Relaxed crystal structures

LiHoW2O8 (P2/c), relaxed in r2SCAN:
{"group": "P2/c", "cell": {"a": 4.973, "b": 5.865, "c": 10.865, "beta": 114.1}, "sites": [["Li", "2e", 0, 0.2597, 0.25], ["Ho", "2f", 0.5, 0.689, 0.25], ["W", "4g", 0.2657, 0.18, 0.017], ["O", "4g", 0.1503, 0.1078, 0.596], ["O", "4g", 0.227, 0.3712, 0.1358], ["O", "4g", 0.285, 0.3678, 0.8911], ["O", "4g", 0.35, 0.0876, 0.3871]]}

W2O5 (Cmmm), relaxed in r2SCAN:
{"group": "Cmmm", "cell": {"a": 3.783, "b": 12.884, "c": 3.789}, "sites": [["W", "4i", 0, 0.1447, 0], ["O", "2a", 0, 0, 0], ["O", "4i", 0, 0.3112, 0], ["O", "4j", 0, 0.1465, 0.5]]}

WO3 (P4/nmm), relaxed in r2SCAN:
{"group": "P4/nmm", "origin": 2, "cell": {"a": 5.305, "c": 3.96}, "sites": [["W", "2c", 0.25, 0.25, 0.0684], ["O", "2c", 0.25, 0.25, 0.5089], ["O", "4d", 0, 0, 0]]}

LiWO3 (R3c), relaxed in r2SCAN:
{"group": "R3c", "cell": {"a": 5.145, "c": 13.597}, "sites": [["Li", "6a", 0, 0, 0], ["W", "6a", 0, 0, 0.216], ["O", "18b", 0.0623, 0.3374, 0.2965]]}

Li2W2O7 (P-1), relaxed in r2SCAN:
{"group": "P-1", "cell": {"a": 5.063, "b": 7.048, "c": 8.339, "alpha": 69.67, "beta": 77.43, "gamma": 84.83}, "sites": [["Li", "2i", 0.1423, 0.503, 0.2655], ["Li", "2i", 0.3102, 0.2395, 0.9043], ["W", "2i", 0.1876, 0.9515, 0.3354], ["W", "2i", 0.3014, 0.7472, 0.8218], ["O", "2i", 0.0502, 0.1067, 0.1322], ["O", "2i", 0.081, 0.712, 0.3677], ["O", "2i", 0.179, 0.5217, 0.8199], ["O", "2i", 0.1798, 0.9145, 0.5751], ["O", "2i", 0.3528, 0.2519, 0.3002], ["O", "2i", 0.3554, 0.687, 0.036], ["O", "2i", 0.4599, 0.0618, 0.766]]}

Li2WO4 (C2/c), relaxed in r2SCAN:
{"group": "C2/c", "cell": {"a": 9.757, "b": 5.914, "c": 4.989, "beta": 91.2}, "sites": [["Li", "8f", 0.1989, 0.1489, 0.2574], ["W", "4e", 0, 0.6726, 0.25], ["O", "8f", 0.1072, 0.3995, 0.062], ["O", "8f", 0.1276, 0.1418, 0.6217]]}

Li4WO5 (I4), relaxed in r2SCAN:
{"group": "I4", "cell": {"a": 6.55, "c": 4.115}, "sites": [["Li", "8c", 0.1, 0.3149, 0], ["W", "2a", 0, 0, 0.5413], ["O", "2a", 0, 0, 0.9887], ["O", "8c", 0.0872, 0.2734, 0.4882]]}

Li3WO4 (P2/c), relaxed in r2SCAN:
{"group": "P2/c", "cell": {"a": 5.145, "b": 5.856, "c": 4.995, "beta": 109.36}, "sites": [["Li", "2e", 0, 0.1045, 0.25], ["Li", "2e", 0, 0.6367, 0.25], ["Li", "2f", 0.5, 0.8882, 0.25], ["W", "2f", 0.5, 0.3684, 0.25], ["O", "4g", 0.2648, 0.1488, 0.0164], ["O", "4g", 0.263, 0.3751, 0.5059]]}

Li3WO4 (P-1), relaxed in r2SCAN:
{"group": "P-1", "cell": {"a": 5.279, "b": 5.81, "c": 5.042, "alpha": 91.13, "beta": 111.46, "gamma": 88.57}, "sites": [["Li", "2i", -0.0079, 0.1079, 0.2304], ["Li", "2i", -0.0252, 0.6372, 0.2563], ["Li", "2i", 0.5132, 0.8905, 0.231], ["W", "2i", 0.4881, 0.3724, 0.2755], ["O", "2i", 0.2568, 0.1427, 0.0232], ["O", "2i", 0.7392, 0.1553, 0.4781], ["O", "2i", 0.2421, 0.3692, 0.4897], ["O", "2i", 0.7046, 0.3848, 0.9906]]}
